Relaxed structures from a DFT study of these cases:
- Mg on In's site with added H near the interface of amorphous Al2O3 on amorphous In3GaZn2O8
- Mg on In's site near the interface of amorphous Al2O3 on amorphous In3GaZn2O8

They can include metastable forms and reference structures, such as a clean host or a free molecule. Learned potentials proposed many of the starting structures, and made any amorphous part.

A periodic cell (Al52Ga10HIn29MgO158Zn20), relaxed in r2SCAN:
271
Lattice="11 0 0 0 11 0 0 0 26.1985" pbc="T T T"
O 7.551 9.484 0.236
O 0.34 10.073 0.203
In 8.246 3.531 0.4
In 2.563 3.756 0.641
O 5.551 7.172 0.618
Zn 6.952 0.246 0.817
Zn 3.603 0.346 0.768
O 9.222 5.195 1.022
Ga 5.738 5.283 1.05
O 5.983 3.2 1.147
In 3.473 7.464 1.104
In 9.402 9.111 1.079
O 1.319 7.737 1.154
O 3.86 5.228 1.416
In 0.092 6.033 1.417
Zn 0.054 2.43 1.624
O 9.186 2.251 1.714
O 3.273 9.684 1.739
O 3.292 2.042 1.907
Zn 1.337 9.721 1.959
O 1.039 3.993 2.266
O 5.857 0.117 2.429
O 9.444 7.501 2.411
O 0.865 0.802 2.567
O 8.85 10.527 2.57
Zn 8.455 5.738 2.731
In 5.338 2.126 2.79
O 6.521 5.645 2.764
O 3.932 7.271 3.167
Zn 4.128 5.192 3.423
Ga 10.323 0.105 3.507
Ga 2.345 1.554 3.474
Zn 8.871 2.732 3.542
O 0.564 6.517 3.617
O 0.238 9.448 3.63
In 4.278 9.467 3.576
O 7.16 1.974 3.947
O 9.434 4.511 4.028
Ga 10.186 7.74 4.126
O 4.712 3.526 4.196
O 6.143 8.934 4.23
In 7.261 10.709 4.161
O 3.56 0.39 4.279
In 0.642 4.444 4.321
Zn 2.307 7.127 4.291
O 10.031 1.5 4.619
In 6.404 6.894 4.595
O 2.655 5.294 4.826
O 1.765 2.589 4.886
O 8.531 7.134 5.016
O 2.932 8.729 5.218
Zn 1.164 9.498 5.377
In 6.31 2.897 5.63
O 8.829 10.167 5.589
O 6.84 5.008 5.706
O 10.835 8.102 5.903
O 6.347 0.514 6.006
Zn 4.313 0.529 6.057
In 8.951 4.998 6.079
In 3.122 3.914 6.219
O 0.107 4.853 6.317
O 5.126 6.92 6.278
In 9.135 1.045 6.492
Zn 1.167 1.593 6.514
O 4.513 2.408 6.626
O 8.123 2.96 6.765
In 8.866 8.415 6.859
O 1.168 10.662 6.863
Zn 0.376 6.576 7.087
In 3.856 8.262 7.12
Zn 5.841 5.483 7.353
O 10.604 1.984 7.512
O 4.289 10.316 7.614
O 2.11 2.839 7.737
O 9.347 6.433 7.67
O 1.76 7.768 7.884
O 7.131 8.754 7.973
In 6.416 10.776 8.028
O 4.14 4.739 8.114
Ga 0.894 9.469 8.21
O 8.343 0.567 8.422
In 3.991 2.57 8.714
O 10.138 9.158 8.783
In 7.766 2.796 8.873
O 6.818 4.827 8.932
O 5.934 1.714 8.953
In 0.352 3.029 9.087
O 4.324 8.026 9.209
Zn 8.618 5.611 9.28
O 9.439 3.869 9.739
O 1.769 9.676 9.83
In 3.904 10.114 9.845
Zn 2.268 7.534 9.862
In 6.508 8.118 9.866
O 3.229 1.099 10
In 4.723 5.269 10.111
In 9.241 0.103 10.223
O 6.031 10.155 10.247
Ga 10.112 8.057 10.333
O 10.828 1.375 10.403
O 1.794 3.735 10.392
O 8.463 7.211 10.428
O 0.489 6.915 10.607
Zn 1.46 0.45 10.652
O 4.601 3.284 10.734
O 7.946 1.718 10.921
Zn 5.948 1.752 10.962
O 3.164 6.378 11.144
O 5.945 6.553 11.165
O 9.85 9.52 11.533
Ga 2.968 2.738 11.554
In 1.402 5.317 11.804
In 9.235 3.003 11.907
O 3.678 9.437 11.939
Zn 7.742 6.435 12.177
Mg 4.497 7.542 12.206
O 2.095 1.269 12.32
O 10.797 4.124 12.519
Zn 5.53 10.275 12.495
O 5.296 1.138 12.647
O 7.899 4.555 12.655
O 2.844 4.066 12.834
O 6.126 8.526 12.783
O 10.037 1.442 13.315
Ga 9.918 8.934 13.305
O 8.666 7.573 13.522
Ga 0.852 1.439 13.622
In 2.439 9.489 13.551
H 2.875 6.652 13.818
O 0.633 8.35 13.751
O 3.461 7.416 13.931
O 1.04 5.686 14.108
Ga 5.946 1.745 14.246
O 5.555 3.641 14.236
Al 7.27 4.117 14.227
Al 0.058 4.243 14.243
Zn 3.75 4.197 14.431
O 7.708 2.386 14.463
In 7.106 8.633 14.566
O 1.317 10.927 14.56
O 6.434 10.648 14.694
O 1.017 2.867 14.763
O 9.419 9.93 14.811
Al 0.707 7.108 15.028
In 9.176 1.088 15.229
O 9.646 4.44 15.296
O 7.258 5.558 15.356
O 3.094 9.349 15.6
O 4.038 5.755 15.876
O 10.162 7.259 15.886
Al 3.669 7.632 15.887
O 5.618 7.669 15.917
O 5.287 1.536 16.033
Al 8.937 5.944 15.96
O 1.943 6.932 16.244
Al 1.865 10.495 16.234
O 3.051 3.512 16.294
Al 9.741 8.983 16.314
Al 6.222 0.07 16.387
Al 5.749 5.84 16.39
Al 1.27 2.623 16.549
O 8.044 8.496 16.593
O 10.442 2.054 16.712
Al 2.403 5.206 16.689
O 7.921 0.369 16.846
O 2.112 1.113 16.852
O 0.308 9.703 16.903
Al 4.573 2.855 16.986
O 0.721 4.343 17.026
Al 9.808 3.661 17.238
O 5.724 4.191 17.25
O 5.504 9.824 17.391
Al 6.528 8.258 17.483
O 8.88 5.225 17.59
O 8.059 2.911 17.758
O 3.869 7.758 17.86
O 6.604 6.427 17.95
Al 7.273 4.46 18.107
O 2.612 10.232 18.172
Al 7.948 1.279 18.354
O 2.578 5.319 18.445
Al 4.108 9.403 18.368
O 4.198 2.049 18.484
Al 0.839 9.634 18.642
Al 2.55 1.122 18.7
O 1.454 2.589 18.736
Al 2.705 6.978 18.947
Al 1.107 4.397 19.04
O 6.476 0.642 19.141
O 10.225 3.535 19.101
O 1.331 8.028 19.159
O 6.82 8.564 19.24
O 10.147 9.13 19.246
O 9.338 0.93 19.386
O 0.058 5.795 19.426
O 0.814 0.236 19.504
Al 10.893 1.892 19.471
Al 7.207 6.83 19.684
O 7.483 4.763 19.861
Al 9.44 5.064 19.885
Al 10.655 7.471 19.894
Al 5.072 1.573 19.977
O 8.92 6.838 20.013
O 4.53 9.385 20.144
Al 6.379 10.022 20.282
Al 9.471 10.384 20.252
O 3.334 0.889 20.405
O 3.422 6.818 20.549
O 1.83 4.333 20.875
O 5.923 6.424 20.866
O 5.906 2.862 20.971
O 7.966 10.244 21.065
O 0.448 1.932 21.22
Al 6.13 4.667 21.308
Al 4.821 7.792 21.306
Al 0.961 0.222 21.419
O 5.565 0.394 21.374
O 2.066 9.841 21.532
Al 3.784 10.499 21.488
O 9.824 4.662 21.586
Al 2.928 5.519 21.625
O 0.129 7.468 21.611
O 10.419 10.434 21.712
O 6.16 8.817 21.97
Al 1.356 3.121 22.065
O 4.348 4.603 22.197
Al 6.5 1.706 22.306
Al 1.682 8.179 22.379
Al 0.084 5.782 22.489
O 3.61 8.302 22.585
O 8.162 2.312 22.683
Al 7.544 9.606 22.656
O 7.169 4.875 22.821
O 1.863 6.323 22.783
O 2.745 2.439 22.994
Al 8.814 4.125 22.95
O 0.608 4.061 23.312
O 3.968 10.938 23.292
O 1 0.444 23.413
Al 10.448 10.034 23.413
Al 4.126 3.425 23.506
O 8.97 8.931 23.464
O 7.006 0.106 23.562
O 5.57 2.409 23.685
O 9.786 5.908 23.735
Al 2.631 0.883 23.868
O 0.729 8.828 23.855
O 4.978 6.447 24.075
Al 6.527 5.773 24.229
Al 4.112 7.914 24.214
Al 8.539 1.537 24.26
Al 9.221 7.401 24.403
Al 5.394 10.812 24.352
O 9.822 0.344 24.56
O 9.325 3.379 24.593
O 7.525 7.133 24.832
O 5.351 9.108 24.821
Al 0.058 3.855 24.953
O 3.987 3.401 25.292
O 2.786 8.045 25.348
Al 0.516 0.615 25.361
O 2.334 0.624 25.546
Al 5.667 2.595 25.589
O 6.571 4.62 25.574
Al 0.991 8.414 25.619
O 7.447 1.797 25.651
O 5.172 0.774 25.832
O 10.236 7.772 25.792
Al 6.521 8.222 25.825
O 0.443 2.34 25.858
O 0.999 4.962 25.959

A periodic cell (Al52Ga10HIn29MgO158Zn20), relaxed in r2SCAN:
271
Lattice="11 0 0 0 11 0 0 0 26.1985" pbc="T T T"
O 0.376 10.121 0.203
In 8.305 3.507 0.313
O 7.539 9.45 0.255
In 2.55 3.761 0.605
O 5.578 7.12 0.608
Zn 6.895 0.199 0.828
Zn 3.569 0.371 0.775
O 9.26 5.187 0.997
O 5.973 3.181 1.143
Ga 5.748 5.234 1.05
In 3.503 7.46 1.106
In 9.401 9.138 1.117
O 1.352 7.766 1.18
O 3.865 5.216 1.414
In 0.116 6.061 1.436
Zn 0.052 2.493 1.577
O 9.187 2.268 1.705
O 3.292 9.699 1.739
O 3.298 2.067 1.911
Zn 1.353 9.742 1.956
O 1.048 4.024 2.278
O 9.443 7.508 2.444
O 5.841 0.117 2.459
O 0.87 0.848 2.535
O 8.853 10.554 2.58
Zn 8.465 5.733 2.687
In 5.338 2.136 2.796
O 6.536 5.626 2.765
O 3.961 7.282 3.171
Zn 4.125 5.194 3.407
Ga 10.349 0.154 3.466
Ga 2.336 1.589 3.466
Zn 8.87 2.773 3.518
O 0.585 6.555 3.646
O 0.245 9.488 3.633
In 4.299 9.493 3.576
O 7.173 1.992 3.936
O 9.447 4.542 4.024
O 4.714 3.537 4.205
Ga 10.194 7.763 4.152
O 6.169 8.937 4.208
In 7.274 10.722 4.159
O 3.516 0.397 4.286
In 0.655 4.47 4.327
Zn 2.339 7.155 4.303
O 10.049 1.534 4.593
In 6.417 6.903 4.582
O 2.676 5.32 4.828
O 1.777 2.615 4.893
O 8.542 7.164 5.057
O 2.983 8.74 5.244
Zn 1.209 9.515 5.357
In 6.327 2.921 5.615
O 8.799 10.191 5.629
O 6.845 5.029 5.702
O 6.29 0.521 5.946
O 10.854 8.15 5.928
Zn 4.266 0.566 6.058
In 8.962 5.045 6.068
In 3.157 3.939 6.209
O 0.119 4.877 6.327
O 5.211 7.002 6.332
In 9.197 1.084 6.461
Zn 1.22 1.607 6.525
O 4.542 2.436 6.638
O 8.162 2.976 6.726
O 1.26 10.676 6.849
In 8.857 8.435 6.888
Zn 0.401 6.61 7.087
In 3.913 8.311 7.172
Zn 5.88 5.521 7.366
O 10.669 1.902 7.577
O 2.14 2.879 7.729
O 9.382 6.464 7.681
O 4.306 10.372 7.65
O 1.815 7.806 7.902
In 6.439 10.79 7.926
O 4.162 4.788 8.105
O 7.195 8.794 8.12
Ga 0.941 9.507 8.2
O 8.343 0.597 8.355
In 4.019 2.613 8.723
In 7.768 2.785 8.828
O 10.176 9.217 8.793
O 6.847 4.82 8.916
O 5.941 1.731 8.98
In 0.403 3.079 9.083
Zn 8.643 5.591 9.257
O 4.437 8.169 9.3
O 9.448 3.832 9.674
O 1.769 9.721 9.848
Zn 2.253 7.594 9.879
In 3.9 10.194 9.903
O 3.223 1.157 10.002
In 9.365 0.069 10.069
In 4.705 5.337 10.098
In 6.575 8.141 10.065
O 6.125 10.261 10.161
Ga 10.128 8.063 10.334
O 10.838 1.428 10.43
O 1.856 3.82 10.359
O 8.504 7.174 10.425
O 0.496 6.923 10.585
Zn 1.476 0.491 10.707
O 4.602 3.359 10.741
H 6.649 10.874 10.699
O 7.944 1.596 10.887
Zn 6.006 2.039 11.052
O 3.179 6.456 11.109
O 5.968 6.486 11.239
O 9.831 9.527 11.499
Ga 2.956 2.813 11.567
In 9.315 2.873 11.808
In 1.436 5.387 11.847
O 3.72 9.581 11.977
Zn 7.828 6.29 12.127
Mg 4.505 7.595 12.237
O 2.093 1.359 12.328
O 10.882 3.999 12.383
O 7.959 4.423 12.532
O 6.244 8.677 12.498
O 5.335 1.271 12.681
O 2.887 4.141 12.839
Zn 5.382 10.366 12.882
O 10.028 1.397 13.317
Ga 9.889 8.938 13.275
O 8.661 7.531 13.454
Ga 0.85 1.41 13.639
In 2.472 9.339 13.614
O 0.596 8.328 13.7
O 3.57 7.503 13.94
O 0.896 5.648 14.008
Al 10.965 4.192 14.115
Ga 5.855 2.086 14.223
O 5.696 3.928 14.187
Al 7.562 4.184 14.244
Zn 3.955 4.758 14.181
O 7.673 2.392 14.503
In 7.042 8.455 14.466
O 1.339 10.884 14.525
O 6.267 10.396 14.672
O 0.916 2.862 14.76
O 9.405 9.914 14.786
O 9.429 4.49 14.947
Al 0.717 7.062 14.946
In 9.13 1.064 15.214
O 7.272 5.676 15.32
O 3.048 9.337 15.702
O 10.183 7.228 15.845
Al 3.656 7.603 15.781
O 5.214 1.56 15.92
O 4.053 5.728 15.886
Al 8.957 5.934 15.917
O 5.619 7.652 15.92
O 1.929 6.856 16.176
Al 1.801 10.479 16.228
Al 6.111 0.041 16.276
Al 9.73 8.94 16.268
O 2.951 3.488 16.36
Al 5.775 5.824 16.376
Al 1.222 2.627 16.527
O 8.051 8.46 16.571
O 10.366 2.035 16.711
Al 2.376 5.166 16.671
O 7.795 0.374 16.778
O 2.015 1.089 16.868
O 0.26 9.686 16.917
Al 4.501 2.856 16.952
O 0.595 4.299 17.069
O 5.723 4.154 17.216
Al 9.769 3.554 17.427
O 5.477 9.831 17.389
O 8.867 5.123 17.492
Al 6.532 8.267 17.455
O 8.024 2.853 17.852
O 6.618 6.389 17.949
O 3.858 7.722 17.85
Al 7.255 4.428 18.106
O 2.574 10.22 18.219
Al 7.896 1.192 18.34
Al 4.074 9.374 18.335
O 4.184 1.986 18.439
O 2.522 5.299 18.43
Al 2.514 1.093 18.695
Al 0.812 9.596 18.655
O 1.404 2.55 18.791
Al 2.7 6.953 18.927
Al 1.088 4.362 19.063
O 1.304 7.974 19.147
O 6.455 0.58 19.184
O 10.165 3.478 19.228
O 6.82 8.545 19.223
O 10.137 9.078 19.289
O 9.306 0.861 19.37
Al 10.865 1.833 19.533
O 0.015 5.729 19.493
O 0.77 0.189 19.555
Al 7.198 6.816 19.666
Al 5.04 1.521 19.945
O 7.484 4.728 19.868
Al 10.65 7.426 19.92
Al 9.41 5.029 20.011
O 8.901 6.803 20.05
O 4.52 9.356 20.138
Al 6.367 9.982 20.286
Al 9.461 10.338 20.275
O 3.328 0.86 20.401
O 3.42 6.784 20.529
O 5.915 6.396 20.846
O 5.875 2.835 20.931
O 1.841 4.295 20.871
O 7.953 10.197 21.088
O 0.422 1.896 21.275
Al 6.101 4.647 21.285
Al 4.807 7.766 21.28
O 5.541 0.355 21.407
Al 0.936 0.183 21.452
Al 3.768 10.461 21.493
Al 2.934 5.489 21.608
O 0.14 7.423 21.635
O 2.052 9.814 21.556
O 9.761 4.662 21.722
O 10.395 10.402 21.751
O 6.157 8.763 21.963
Al 1.379 3.086 22.069
O 4.351 4.57 22.183
Al 6.424 1.698 22.252
Al 1.691 8.146 22.396
Al 0.138 5.759 22.555
O 3.623 8.281 22.579
O 8.115 2.154 22.685
Al 7.556 9.502 22.657
O 7.148 4.785 22.804
O 1.919 6.311 22.785
Al 8.71 3.885 22.909
O 2.77 2.389 22.97
O 0.688 4.059 23.306
O 3.947 10.889 23.321
Al 10.463 9.988 23.447
O 0.987 0.411 23.451
Al 4.124 3.398 23.499
O 8.991 8.866 23.481
O 7.025 10.983 23.633
O 5.564 2.363 23.674
Al 2.624 0.864 23.884
O 0.745 8.792 23.878
O 10.107 5.956 23.973
O 5.011 6.407 24.063
Al 8.351 1.228 24.231
Al 6.554 5.718 24.219
Al 4.122 7.861 24.204
Al 5.369 10.745 24.373
Al 9.293 7.378 24.476
O 9.792 0.283 24.578
O 9.286 3.487 24.555
O 7.575 7.066 24.827
O 5.367 9.044 24.821
Al 10.987 4.062 24.906
O 3.999 3.393 25.279
Al 0.483 0.692 25.36
O 2.809 8.034 25.354
O 2.312 0.741 25.571
Al 5.667 2.578 25.593
O 6.578 4.564 25.561
Al 1.015 8.437 25.648
O 7.432 1.749 25.652
O 5.159 0.739 25.834
O 0.368 2.44 25.811
Al 6.55 8.163 25.815
O 10.244 7.838 25.879
O 1.041 5.024 25.977

A periodic cell (Al52Ga10HIn29MgO158Zn20), relaxed in r2SCAN:
271
Lattice="11 0 0 0 11 0 0 0 26.1985" pbc="T T T"
O 0.337 10.068 0.216
O 7.538 9.473 0.252
In 8.247 3.519 0.394
In 2.557 3.759 0.643
O 5.549 7.161 0.626
Zn 6.925 0.23 0.829
Zn 3.587 0.351 0.783
O 9.219 5.191 1.022
Ga 5.734 5.271 1.054
In 3.475 7.466 1.116
In 9.39 9.108 1.099
O 5.969 3.195 1.153
O 1.319 7.73 1.169
O 3.854 5.228 1.421
In 0.087 6.032 1.435
Zn 0.048 2.449 1.628
O 9.18 2.259 1.73
O 3.268 9.685 1.753
O 3.284 2.052 1.917
Zn 1.333 9.716 1.969
O 1.033 4.01 2.284
O 5.841 0.127 2.445
O 9.435 7.502 2.44
O 0.861 0.817 2.564
O 8.844 10.531 2.582
Zn 8.448 5.739 2.726
In 5.33 2.135 2.805
O 6.516 5.641 2.77
O 3.933 7.275 3.181
Zn 4.128 5.202 3.425
Ga 10.325 0.121 3.495
Ga 2.332 1.569 3.483
Zn 8.862 2.753 3.553
O 0.561 6.539 3.647
O 0.237 9.463 3.644
In 4.274 9.477 3.593
O 7.157 1.984 3.959
O 9.432 4.53 4.036
O 4.707 3.538 4.207
Ga 10.177 7.757 4.157
O 6.15 8.938 4.205
In 7.255 10.72 4.174
O 3.53 0.393 4.29
In 0.64 4.464 4.338
Zn 2.308 7.147 4.31
O 10.037 1.512 4.614
In 6.406 6.907 4.594
O 2.66 5.315 4.834
O 1.763 2.606 4.901
O 8.524 7.157 5.053
O 2.952 8.733 5.249
Zn 1.18 9.508 5.385
In 6.306 2.901 5.647
O 8.801 10.179 5.621
O 6.827 5.021 5.708
O 10.828 8.141 5.932
O 6.298 0.51 5.993
Zn 4.274 0.539 6.072
In 8.945 5.033 6.082
In 3.135 3.937 6.218
O 0.104 4.878 6.333
O 5.199 7.009 6.333
In 9.169 1.07 6.486
Zn 1.196 1.611 6.54
O 4.497 2.421 6.628
O 8.147 2.982 6.744
In 8.837 8.445 6.912
O 1.224 10.679 6.868
Zn 0.378 6.61 7.092
In 3.881 8.294 7.179
Zn 5.867 5.529 7.364
O 10.64 1.948 7.565
O 4.264 10.347 7.646
O 9.355 6.468 7.678
O 2.119 2.891 7.758
O 1.787 7.789 7.905
In 6.401 10.795 8.019
O 4.165 4.784 8.116
O 7.182 8.804 8.168
Ga 0.943 9.498 8.223
O 8.336 0.593 8.374
In 4.012 2.632 8.724
O 10.178 9.214 8.802
O 5.941 1.782 8.897
In 7.783 2.812 8.854
O 6.839 4.837 8.934
In 0.393 3.069 9.104
Zn 8.613 5.651 9.275
O 4.315 8.094 9.32
O 9.465 3.896 9.686
Zn 2.365 7.505 9.868
O 1.773 9.731 9.863
In 3.894 10.17 9.9
O 3.214 1.174 10.041
In 9.288 0.084 10.127
In 4.84 5.272 10.11
In 6.584 8.319 10.167
O 5.99 10.385 10.213
Ga 10.18 8.084 10.338
O 10.809 1.426 10.431
O 1.865 3.753 10.436
O 8.535 7.24 10.439
O 0.563 6.942 10.583
Zn 1.428 0.469 10.697
O 4.639 3.307 10.765
Zn 5.98 1.564 10.9
O 7.966 1.669 10.859
O 3.223 6.303 11.189
O 6.005 6.542 11.213
Ga 3.034 2.664 11.511
O 9.895 9.549 11.521
In 9.283 2.944 11.795
In 1.409 5.35 11.8
O 3.718 9.495 12.01
Zn 7.846 6.363 12.112
Mg 4.535 7.595 12.194
O 2.057 1.312 12.342
O 10.887 4.005 12.399
O 6.276 8.68 12.492
O 8.015 4.518 12.553
O 5.218 1.294 12.665
Zn 5.455 10.394 12.791
O 2.953 3.942 13.026
O 9.989 1.464 13.339
Ga 9.913 8.947 13.286
O 8.681 7.556 13.475
Ga 0.797 1.36 13.64
In 2.452 9.329 13.578
H 2.402 3.531 13.732
O 0.622 8.283 13.69
O 3.706 7.258 13.941
Zn 4.104 5.258 13.996
O 0.957 5.609 13.993
Ga 5.758 2.22 14.135
O 5.662 4.077 14.102
Al 10.953 4.188 14.131
Al 7.536 4.244 14.225
O 7.592 2.452 14.456
In 7.056 8.47 14.475
O 1.315 10.849 14.523
O 6.281 10.398 14.636
O 1.025 2.88 14.688
O 9.432 9.934 14.787
Al 0.731 7.024 14.942
O 9.448 4.488 14.992
In 9.047 1.097 15.189
O 7.291 5.696 15.344
O 3.052 9.275 15.604
O 5.191 1.604 15.844
O 10.203 7.223 15.838
Al 3.689 7.567 15.825
Al 8.968 5.944 15.948
O 5.641 7.661 15.931
O 4.082 5.723 15.994
Al 6.08 0.077 16.219
O 1.951 6.838 16.158
Al 1.828 10.451 16.218
Al 9.756 8.944 16.26
O 2.953 3.478 16.38
Al 5.802 5.826 16.418
Al 1.253 2.627 16.504
O 10.385 2.058 16.613
O 8.08 8.47 16.576
O 7.76 0.401 16.749
Al 2.413 5.155 16.682
O 2.029 1.077 16.832
Al 4.515 2.868 16.935
O 0.29 9.666 16.905
O 0.608 4.301 17.026
O 5.763 4.138 17.216
Al 9.799 3.561 17.38
O 5.473 9.858 17.357
O 8.885 5.131 17.52
Al 6.553 8.295 17.451
O 8.064 2.849 17.826
O 3.855 7.74 17.852
O 6.631 6.407 17.96
Al 7.28 4.408 18.117
O 2.594 10.213 18.16
Al 7.901 1.194 18.324
Al 4.099 9.386 18.347
O 4.214 1.978 18.417
O 2.521 5.302 18.443
Al 0.824 9.597 18.643
Al 2.536 1.097 18.666
O 1.421 2.549 18.758
Al 2.706 6.956 18.939
Al 1.085 4.362 19.058
O 6.47 0.593 19.177
O 10.201 3.476 19.183
O 1.318 7.986 19.152
O 6.816 8.568 19.218
O 9.33 0.852 19.328
O 10.143 9.083 19.266
O 0.017 5.745 19.448
O 0.8 0.188 19.531
Al 10.886 1.831 19.515
Al 7.197 6.831 19.67
O 7.492 4.726 19.869
Al 10.65 7.432 19.904
Al 5.06 1.544 19.95
Al 9.416 5.033 19.957
O 8.903 6.81 20.032
O 4.52 9.365 20.139
Al 6.368 10.004 20.288
Al 9.461 10.338 20.256
O 3.334 0.874 20.376
O 3.414 6.787 20.545
O 1.82 4.301 20.884
O 5.918 6.407 20.852
O 5.882 2.845 20.954
O 7.957 10.222 21.077
O 0.434 1.891 21.254
Al 6.117 4.651 21.305
Al 4.806 7.773 21.299
Al 0.946 0.18 21.437
O 5.543 0.377 21.39
O 2.068 9.82 21.548
Al 3.779 10.493 21.479
O 9.809 4.637 21.642
Al 2.917 5.495 21.627
O 0.131 7.432 21.621
O 10.402 10.401 21.726
O 6.151 8.794 21.966
Al 1.349 3.092 22.078
O 4.34 4.584 22.2
Al 6.47 1.696 22.293
Al 1.679 8.15 22.392
Al 0.086 5.758 22.529
O 3.603 8.264 22.589
O 8.137 2.277 22.687
Al 7.536 9.576 22.664
O 7.155 4.851 22.823
O 1.866 6.296 22.798
O 2.742 2.406 22.996
Al 8.779 4.062 22.965
O 0.619 4.037 23.329
O 3.955 10.91 23.299
O 0.986 0.408 23.434
Al 10.439 10.008 23.43
Al 4.114 3.406 23.509
O 8.96 8.906 23.479
O 7.008 0.082 23.582
O 5.559 2.389 23.687
O 9.82 5.899 23.791
Al 2.62 0.855 23.879
O 0.718 8.796 23.867
O 4.973 6.424 24.092
Al 6.524 5.755 24.234
Al 4.107 7.892 24.22
Al 8.486 1.466 24.26
Al 9.223 7.386 24.43
Al 5.382 10.793 24.359
O 9.804 0.318 24.572
O 9.306 3.36 24.596
O 7.522 7.113 24.841
O 5.35 9.088 24.821
Al 0.036 3.857 24.96
O 3.98 3.392 25.295
Al 0.5 0.611 25.372
O 2.784 8.04 25.358
O 2.321 0.628 25.561
Al 5.656 2.583 25.597
O 6.57 4.602 25.578
Al 0.986 8.405 25.635
O 7.43 1.778 25.665
O 5.156 0.759 25.836
O 10.227 7.774 25.824
Al 6.517 8.207 25.83
O 0.419 2.337 25.865
O 0.988 4.955 25.971
